Relaxed surfaces of NaGaP (C2/m)

Miller indices refer to the conventional cell with roughly a = 22.8 Å, b = 3.9 Å, c = 12.0 Å, beta = 132.4°. A slab's termination, or an adsorbate's site, needn't be the most stable one. Unless it was free, the lattice is the bulk crystal's, which may come from another functional.

A (001) slab (12 Ga, 12 Na and 12 P atoms), relaxed in r2SCAN+rVV10:
36
Lattice="3.9024 0 0 1.9512 11.3287 0 0 0 31.1425" pbc="T T F"
Na 3.902 10.284 7.494
Na 1.952 6.188 7.686
P 1.951 8.749 8.704
Na 3.903 2.607 8.947
P 3.903 5.34 9.421
P 1.952 0.731 9.609
Ga 3.903 7.778 9.775
Ga 1.951 10.702 10.146
Ga 1.952 4.75 10.769
Ga 1.951 2.279 11.521
Ga 3.903 7.653 12.186
Ga 1.951 10.569 12.573
P 1.951 6.293 12.686
P 3.902 1.712 12.897
Na 3.903 4.446 13.23
P 3.903 9.569 13.646
Na 1.951 0.829 14.597
Na 1.952 7.891 14.899
Na 3.902 2.746 16.244
Na 3.903 9.808 16.545
P 1.951 1.068 17.496
Na 1.951 6.191 17.912
P 1.952 8.925 18.246
P 3.902 4.344 18.456
Ga 3.902 0.068 18.57
Ga 1.951 2.984 18.956
Ga 3.903 8.359 19.622
Ga 3.902 5.887 20.373
Ga 1.951 11.264 20.997
Ga 1.951 2.86 21.368
P 3.902 9.906 21.534
P 1.95 5.297 21.722
Na 1.951 8.03 22.196
P 3.902 1.888 22.438
Na 3.902 4.449 23.456
Na 1.951 0.353 23.649

A (31-2) slab (24 Ga, 24 Na and 24 P atoms), relaxed in r2SCAN+rVV10:
72
Lattice="9.7335 0 0 -2.9534 12.405 0 0 0 27.1268" pbc="T T F"
Na 2.846 2.762 7.065
Na 3.615 7.182 7.328
Na 2.817 11.563 7.686
P 3.198 0.245 8.19
Ga 1.003 0.936 8.536
P 2.283 5.01 8.486
Ga -2.233 9.679 8.522
P 1.992 9.055 8.576
P 6.415 7.591 8.751
Ga 0.058 10.354 8.788
P 6.148 11.643 8.884
Ga -1.272 6.419 9.073
Na 5.404 4.897 9.152
Ga 0.709 3.362 9.339
P 8.137 4.115 9.345
Ga 1.111 6.959 9.323
Na 4.546 9.457 9.583
Na 7.769 1.447 9.925
Na 2.946 0.65 10.941
Na 2.952 5.003 11.111
P -0.648 10.376 11.212
Ga 6.604 7.548 11.253
Ga 6.832 11.336 11.281
Na 1.975 9.606 11.351
P 1.341 2.869 11.706
Ga 7.718 4.26 11.753
P 1.128 6.932 11.838
P 5.647 5.472 12.022
Ga -0.923 8.145 12.125
P 5.448 9.522 12.18
Na 4.778 2.873 12.526
Ga -0.106 1.138 12.598
P 7.349 1.998 12.611
Ga 0.147 4.849 12.675
Na 3.819 7.402 12.795
Na 4.185 11.743 13.253
Na -1.141 11.04 13.874
Na 2.179 2.975 14.332
Ga 5.851 5.529 14.452
P -1.352 8.379 14.515
Ga 6.104 9.24 14.529
Na 1.219 7.504 14.601
P 0.55 0.855 14.947
Ga 6.921 2.232 15.002
P 0.351 4.906 15.105
P 4.87 3.445 15.289
Ga 8.013 6.117 15.374
P 4.656 7.508 15.421
Na 4.023 0.772 15.776
Ga 5.946 11.446 15.846
P 6.646 0.001 15.915
Ga -0.606 2.829 15.874
Na 3.046 5.374 16.016
Na 3.052 9.728 16.185
Na -1.771 8.931 17.201
Na 1.452 0.92 17.544
Ga 4.887 3.418 17.804
P 7.595 6.262 17.782
Ga 5.289 7.015 17.788
Na 0.594 5.481 17.974
Ga 7.27 3.958 18.054
P 6.63 11.14 18.243
Ga 5.94 0.024 18.339
P -0.417 2.786 18.375
Ga 8.231 0.698 18.605
P 4.006 1.322 18.551
P 3.715 5.367 18.641
Ga 4.994 9.441 18.591
P 2.8 10.133 18.937
Na 0.228 11.219 19.441
Na 2.383 3.196 19.798
Na 3.152 7.615 20.061

A (100) slab (12 Ga, 12 Na and 12 P atoms), relaxed in r2SCAN+rVV10 with the first 14 atoms held:
36
Lattice="3.9024 0 0 0 11.7872 0 0 0 30.8587" pbc="T T F"
Ga 1.951 8.6 11.834
Na 0 6.551 13.247
Ga 0 11.39 13.448
P 1.951 1.066 13.505
Na 0 3.114 13.958
P 1.951 8.204 14.252
Ga 0 9.479 14.941
Ga 1.951 1.174 15.918
P 0 2.45 16.607
Na 1.951 7.54 16.9
P 0 9.588 17.354
Ga 1.951 11.051 17.411
Na 1.951 4.103 17.612
Ga 0 2.054 19.025
Na 0 1.036 7.21
Ga 0 5.734 7.894
P 1.951 7.076 8.017
P 1.951 2.139 8.76
Ga 0 3.531 8.862
Na 0 8.824 8.953
Ga 1.951 6.459 10.458
Na 1.951 0.037 10.697
P 0 4.998 10.889
Na 1.951 3.064 11.384
P 0 9.979 11.415
P 1.951 0.675 19.444
Na 0 7.59 19.474
P 1.951 5.656 19.969
Na 0 10.617 20.162
Ga 0 4.195 20.401
Na 1.951 1.83 21.905
Ga 1.951 7.123 21.996
P 0 8.515 22.098
P 0 3.578 22.842
Ga 1.951 4.92 22.964
Na 1.951 9.617 23.648

A (20-1) slab (6 Ga, 6 Na and 6 P atoms), relaxed in r2SCAN+rVV10:
18
Lattice="3.9024 0 0 -1.9512 9.5359 0 0 0 25.1236" pbc="T T F"
Na 0 7.813 7.395
Ga -1.951 9.535 8.857
P 1.951 7.138 9.316
P 1.951 1.073 9.697
Na 1.951 4.37 9.761
Ga 0 7.103 10.781
Na 0 2.238 11.181
P 0 4.978 11.9
Ga 0 9.291 11.876
P 0 0.346 13.223
Ga 1.951 5.568 13.248
Na 0 3.085 13.943
Ga 1.951 7.756 14.342
Na 1.951 0.954 15.362
P 1.951 4.25 15.427
P 0 7.722 15.808
Ga 0 5.325 16.267
Na 1.951 7.046 17.729

A (10-1) slab (12 Ga, 12 Na and 12 P atoms), relaxed in r2SCAN+rVV10:
36
Lattice="3.9024 0 0 0 17.3093 0 0 0 28.994" pbc="T T F"
Na 0 6.05 7.775
Na 1.951 1.771 7.939
P 1.951 4.367 8.906
P 0 1.071 9.762
Ga 1.951 6.604 9.928
Ga 0 3.466 10.056
Na 0 15.649 10.196
Ga 1.951 0.801 11.191
P 0 6.956 11.239
P 1.951 15.85 12.119
Ga 0 4.59 12.222
Na 1.951 13.248 12.997
Na 1.951 6.983 13.125
Na 0 9.497 13.259
Ga 1.951 1.899 13.352
P 1.951 4.281 13.649
Ga 0 16.034 13.58
P 0 1.003 14.486
P 0 11.984 14.508
P 1.951 8.706 15.345
Ga 0 14.262 15.414
Ga 1.951 11.088 15.642
Na 0 3.49 15.735
Na 1.951 6.004 15.869
Na 1.951 17.048 15.997
Ga 0 8.397 16.772
P 1.951 14.446 16.875
P 0 6.031 17.755
Ga 1.951 12.186 17.803
Na 0 14.647 18.798
Ga 0 9.521 18.938
Ga 1.951 6.383 19.066
P 0 11.916 19.232
P 1.951 8.62 20.088
Na 1.951 11.216 21.055
Na 0 6.938 21.219

A (60-1) slab (18 Ga, 18 Na and 18 P atoms), relaxed in r2SCAN+rVV10 with the first 20 atoms held:
54
Lattice="3.9024 0 0 1.9512 29.1504 0 0 0 25.1608" pbc="T T F"
Na 3.902 14.452 10.85
Na 3.902 28.713 10.87
Na 1.951 3.058 11.193
Na 1.951 22.947 11.542
Ga 1.951 26.341 11.624
P 3.902 24.859 11.671
Ga 1.951 8.53 11.836
P 3.902 4.884 12.224
P 1.951 15.74 12.294
Ga 3.902 19.021 12.455
Ga 1.951 6.267 12.706
P 3.902 9.549 12.867
P 1.951 20.405 12.936
Ga 3.902 16.758 13.325
P 1.951 0.43 13.49
Ga 1.951 28.098 13.537
Na 3.902 2.341 13.618
Na 3.902 22.231 13.968
Na 1.951 10.836 14.311
Na 3.902 25.726 14.29
Na 1.951 11.444 7.649
Na 3.902 20.298 7.721
Na 3.902 2.561 7.884
P 3.902 13.403 8.278
P 1.951 22.251 8.414
Ga 3.902 23.547 8.501
Ga 1.951 14.739 8.592
P 1.951 4.255 8.748
Ga 3.902 25.859 9.224
P 1.951 27.25 9.338
P 1.951 9.081 9.418
Ga 3.902 7.662 9.464
Ga 3.902 5.199 9.75
P 3.902 18.232 9.998
Ga 1.951 16.842 10.095
Na 1.951 20.157 10.224
Na 3.902 10.982 10.414
Na 1.951 14.307 14.747
Na 3.902 5.131 14.937
Ga 3.902 8.446 15.066
P 1.951 7.057 15.162
Ga 1.951 20.09 15.411
P 3.902 16.208 15.743
Ga 1.951 17.627 15.697
P 1.951 27.188 15.823
Ga 3.902 28.58 15.937
P 3.902 21.033 16.413
Ga 3.902 10.549 16.569
Ga 1.951 1.742 16.66
P 3.902 3.038 16.747
P 1.951 11.885 16.883
Na 1.951 22.727 17.277
Na 1.951 4.99 17.439
Na 3.902 13.844 17.512

A (30-1) slab (18 Ga, 18 Na and 18 P atoms), relaxed in r2SCAN+rVV10 with the first 26 atoms held:
54
Lattice="3.9024 0 0 0 26.5656 0 0 0 28.6005" pbc="T T F"
Ga 0 9.49 11.748
Na 1.951 23.327 11.684
P 1.951 20.443 11.981
P 1.951 10.874 12.281
P 0 25.039 12.545
P 0 15.47 12.845
Na 0 12.585 13.142
Ga 1.951 26.423 13.077
Na 0 2.335 13.305
P 0 7.637 13.352
Na 0 21.725 13.641
Ga 1.951 16.557 13.826
Ga 1.951 18.98 13.903
Ga 1.951 8.175 14.697
Ga 1.951 10.598 14.774
Na 0 5.431 14.96
P 0 19.518 15.249
Na 0 24.82 15.296
Ga 1.951 0.733 15.523
Na 0 14.57 15.459
P 0 11.686 15.756
P 0 2.117 16.056
P 1.951 16.282 16.32
P 1.951 6.713 16.62
Na 1.951 3.828 16.917
Ga 0 17.666 16.852
Na 0 22.412 7.124
Na 0 16.114 7.571
Ga 1.951 18.318 8.215
P 0 19.636 8.468
P 1.951 23.931 8.504
Ga 0 25.085 9.104
Na 1.951 21.338 9.413
P 1.951 16.331 9.579
Ga 0 0.35 10.684
Ga 0 16.899 10.943
Ga 0 19.338 11.021
Na 1.951 13.992 11.124
P 1.951 1.576 11.333
Na 1.951 7.175 11.373
Na 1.951 19.981 17.227
P 1.951 25.58 17.267
Na 1.951 13.163 17.476
Ga 0 7.818 17.579
Ga 0 10.256 17.658
Ga 0 0.24 17.917
P 1.951 10.825 19.022
Na 1.951 5.818 19.187
Ga 0 2.07 19.496
P 1.951 3.224 20.096
P 0 7.519 20.133
Ga 1.951 8.838 20.385
Na 0 11.041 21.03
Na 0 4.744 21.477

A (51-3) slab (24 Ga, 24 Na and 24 P atoms), relaxed in r2SCAN+rVV10 with the first 32 atoms held:
72
Lattice="9.7335 0 0 -2.1711 14.7921 0 0 0 25.1526" pbc="T T F"
Ga 3.982 13.583 10.599
Ga 5.081 2.136 10.798
Ga 5.917 10.348 10.758
P 3.629 11.203 10.945
Na 3.385 8.466 10.969
Na 1.02 12.007 10.99
P 1.921 14.723 11.134
P 9.292 1.418 11.301
Na 0.46 4.134 11.445
P 7.585 4.938 11.49
Na 7.828 7.675 11.466
Ga 6.132 14.006 11.636
Ga 5.296 5.793 11.676
Ga 7.231 2.559 11.835
P 3.866 3.861 12.155
Na 2.269 1.646 12.306
Na -1.572 11.806 12.846
P 6.565 9.591 12.997
Ga 3.2 10.894 13.317
Ga 5.135 7.659 13.476
Ga 2.127 14.239 13.516
Na 2.603 5.777 13.687
P 2.847 8.514 13.663
Na 0.238 9.319 13.708
P 1.139 12.034 13.852
P 6.339 13.522 14.019
Na 9.411 1.445 14.163
P 6.802 2.25 14.208
Na 7.046 4.987 14.184
Ga 4.514 3.104 14.394
Ga 5.35 11.317 14.355
Ga 4.278 14.662 14.553
Na 1.965 2.679 6.824
P 0.763 0.284 7.616
Na 3.809 0.025 8.152
Na 1.302 6.84 8.246
Na -1.511 10.412 8.225
Na 4.448 11.079 8.211
P 4.416 13.963 8.214
Ga 6.914 1.537 8.43
P 4.86 2.705 8.365
Ga 6.725 13.667 8.427
P 0.454 4.184 8.592
Ga 5.97 4.786 8.642
P 8.429 7.748 8.79
Ga 9.304 2.007 8.869
Ga 6.155 8.443 8.985
Ga 8.257 5.411 9.073
P 4.624 6.614 9.392
Na 3.007 4.353 9.586
P 7.396 12.247 10.219
Na -0.719 14.519 10.208
P 3.035 1.206 14.934
Na -0.754 13.726 14.944
Na 7.424 9.1 15.566
P 5.807 6.838 15.76
Ga 2.174 8.042 16.08
Ga 4.276 5.009 16.168
Ga 1.127 11.446 16.284
P 2.002 5.704 16.363
Ga 4.461 8.667 16.511
P 0.244 9.268 16.56
Ga 3.517 11.915 16.723
Ga 1.535 14.578 16.726
P 5.571 10.747 16.788
Na 5.983 2.373 16.942
Na 2.208 3.04 16.927
Na -0.604 6.612 16.906
P 3.844 14.282 16.938
Na 6.622 13.427 17.001
P -0.066 13.168 17.536
Na -1.267 10.774 18.329

A (20-3) slab (18 Ga, 18 Na and 18 P atoms), relaxed in r2SCAN+rVV10:
54
Lattice="3.9024 0 0 1.9512 27.6581 0 0 0 29.9976" pbc="T T F"
Na 3.902 11.364 7.614
Na 1.951 15.589 8.333
Na 1.951 7.551 9.122
P 3.902 13.709 9.091
P 1.951 10.307 9.256
Ga 1.951 12.592 10.031
Ga 3.902 9.743 10.597
Ga 3.902 15.69 10.551
P 3.902 7.339 11.035
Na 1.951 0.666 11.165
Na 3.902 4.602 11.382
P 1.951 15.761 11.907
Ga 1.951 13.248 12.381
Ga 1.951 7.211 12.505
P 1.951 3.037 12.58
Na 1.951 24.52 12.677
P 1.951 27.273 12.811
Ga 3.902 10.373 12.938
Ga 3.902 1.924 13.52
P 3.902 12.651 13.714
Na 3.902 15.413 13.76
Ga 1.951 5.096 13.93
P 1.951 9.26 13.861
Ga 3.902 26.725 14.147
Na 1.951 17.859 14.411
P 3.902 24.326 14.603
Na 3.902 21.598 14.916
Na 3.902 7.712 15.082
P 3.902 4.984 15.395
Na 1.951 11.451 15.586
Ga 3.902 2.585 15.851
P 1.951 20.05 16.137
Ga 1.951 24.214 16.068
Na 3.902 13.897 16.238
P 3.902 16.659 16.284
Ga 3.902 27.386 16.478
Ga 3.902 18.937 17.06
P 1.951 2.037 17.187
Na 1.951 4.79 17.321
P 1.951 26.273 17.418
Ga 1.951 22.099 17.493
Ga 1.951 16.062 17.616
P 1.951 13.549 18.09
Na 3.902 24.708 18.616
Na 3.902 0.986 18.833
P 3.902 21.971 18.962
Ga 3.902 13.62 19.446
Ga 3.902 19.567 19.401
Ga 1.951 16.718 19.967
P 1.951 19.003 20.742
P 3.902 15.601 20.907
Na 1.951 21.76 20.876
Na 1.951 13.721 21.665
Na 3.902 17.946 22.383

A (310) slab (24 Ga, 24 Na and 24 P atoms), relaxed in r2SCAN+rVV10:
72
Lattice="11.1892 0 0 4.537 10.879 0 0 0 27.7398" pbc="T T F"
Na 13.149 6.23 6.849
Na 5.011 2.251 7.833
Na 8.569 7.898 8.044
Ga 11.638 9.595 8.026
Ga 14.574 8.434 8.073
Ga 5.301 5.769 8.586
P 3.329 4.528 8.725
P 11.286 7.144 8.73
P 7.031 4.305 8.915
P 13.639 10.462 9.006
P 9.669 10.519 9.158
P 5.551 7.981 9.289
Na 7.829 1.847 9.722
Ga 13.123 6.201 10.035
Na 9.915 5.134 10.171
Ga 5.125 3.722 10.413
Na 4.726 10.528 10.442
Ga 10.732 8.645 10.543
Na 7.618 9.427 10.609
Na 2.291 2.876 10.905
Na 7.087 6.284 10.928
Ga 5.124 1.211 11.045
Ga 3.89 7.313 11.031
Ga 12.701 9.893 11.212
P 12.153 5.065 12.008
P 9.228 7.67 12.094
P 4.861 5.357 12.215
P 7.144 0.963 12.346
P 3.202 0.619 12.378
P 14.551 9.108 12.558
Ga 11.081 6.825 13.362
Na 5.981 3.167 13.533
Ga 2.924 4.637 13.476
Ga 8.796 9.551 13.58
Na 5.665 10.324 13.67
Na 9.435 0.751 13.773
Na 7.801 6.061 13.967
Na 4.918 7.367 14.07
Na 11.254 3.644 14.206
Ga 12.976 8.14 14.16
Ga 3.122 2.174 14.264
Ga 10.691 10.866 14.377
P 7.222 8.582 15.182
P 10.092 5.848 15.393
P 2.844 6.192 15.362
P 1.185 1.454 15.524
P 12.544 10.02 15.646
P 5.082 1.746 15.732
Ga 9.071 7.797 16.528
Ga 12.112 5.6 16.695
Ga 6.693 10.377 16.709
Na 10.148 0.527 16.812
Na 3.755 3.936 16.834
Na 14.155 8.264 17.131
Ga 11.041 9.045 17.197
Ga 12.11 3.09 17.327
Na 5.857 7.162 17.298
Na 7.32 1.678 17.569
Ga 4.113 0.61 17.705
Na 9.406 4.964 18.018
P 5.032 9.71 18.45
P 12.103 7.171 18.582
P 8.133 7.228 18.734
P 10.204 2.507 18.825
P 2.717 2.284 19.015
P 10.487 10.546 19.01
Ga 0.745 1.043 19.153
Ga 10.134 8.095 19.714
Ga 7.198 9.256 19.667
Na 13.203 9.793 19.696
Na 12.224 4.561 19.906
Na 4.086 0.582 20.891

A (201) slab (18 Ga, 18 Na and 18 P atoms), relaxed in r2SCAN+rVV10 with the first 26 atoms held:
54
Lattice="3.9024 0 0 1.9512 21.0623 0 0 0 29.6166" pbc="T T F"
Na 3.902 16.647 12.052
Ga 1.951 6.427 12.171
P 3.902 7.872 12.286
Na 1.951 20.546 12.317
Na 1.951 9.79 12.538
P 1.951 1.402 12.569
Ga 3.902 2.847 12.684
Na 3.902 13.689 12.803
P 1.951 12.158 13.955
Ga 1.951 5.282 14.309
Na 1.951 17.689 14.357
Ga 3.902 8.486 14.658
P 3.902 3.92 14.848
P 3.902 15.633 14.769
Ga 3.902 11.067 14.959
Na 1.951 1.864 15.26
Ga 1.951 14.271 15.308
P 1.951 7.395 15.662
Na 3.902 5.864 16.814
Ga 3.902 16.706 16.933
P 1.951 18.151 17.048
Na 1.951 9.763 17.079
P 3.902 11.681 17.33
Na 3.902 20.069 17.299
Ga 1.951 13.126 17.445
Na 3.902 2.906 17.564
P 3.902 18.861 7.415
Na 1.951 20.847 7.455
Ga 1.951 17.594 7.875
Na 1.951 3.439 7.999
P 3.902 1.919 9.21
Na 3.902 7.244 9.588
Ga 1.951 15.897 9.568
Ga 3.902 19.348 9.861
P 1.951 5.322 10.015
Na 1.951 12.753 10.126
P 3.902 14.661 10.121
Ga 1.951 0.827 10.195
Ga 3.902 3.985 10.559
P 1.951 18.193 10.85
P 1.951 1.36 18.767
Ga 3.902 15.568 19.057
Ga 1.951 18.726 19.421
P 3.902 4.892 19.496
Na 1.951 6.8 19.491
P 1.951 14.231 19.602
Ga 3.902 0.205 19.756
Ga 1.951 3.656 20.049
Na 3.902 12.308 20.029
P 3.902 17.634 20.406
Na 1.951 16.114 21.617
Ga 1.951 1.958 21.742
P 3.902 0.692 22.201
Na 3.902 19.768 22.162

A (40-1) slab (12 Ga, 12 Na and 12 P atoms), relaxed in r2SCAN+rVV10 with the first 18 atoms held:
36
Lattice="3.9024 0 0 1.9512 18.2044 0 0 0 26.6769" pbc="T T F"
P 3.902 9.623 10.888
Na 3.902 16.842 11.512
Ga 1.951 12.815 11.666
Na 3.902 4.427 11.941
P 3.902 0.491 11.999
Ga 1.951 10.428 12.093
Ga 1.951 1.955 12.233
P 3.902 14.082 12.4
Na 3.902 7.798 12.919
Na 1.951 15.68 13.758
P 1.951 9.396 14.277
Ga 1.951 3.319 14.444
Ga 3.902 13.05 14.584
Na 3.902 0.847 14.736
P 3.902 4.783 14.678
Ga 3.902 10.663 15.011
Na 1.951 6.636 15.165
P 1.951 13.856 15.789
Na 1.951 15.003 7.245
P 3.902 16.785 8.28
Ga 1.951 18.035 8.627
Na 1.951 8.858 8.999
Ga 3.902 11.223 9.067
P 1.951 12.589 9.135
Na 3.902 14.432 9.696
Ga 3.902 1.953 9.781
P 1.951 3.282 10.175
P 1.951 1.991 16.502
Ga 3.902 3.321 16.896
Na 1.951 9.047 16.981
P 3.902 10.89 17.542
Ga 1.951 12.255 17.61
Na 3.902 14.62 17.678
Ga 3.902 5.444 18.05
P 1.951 6.693 18.397
Na 3.902 8.476 19.432
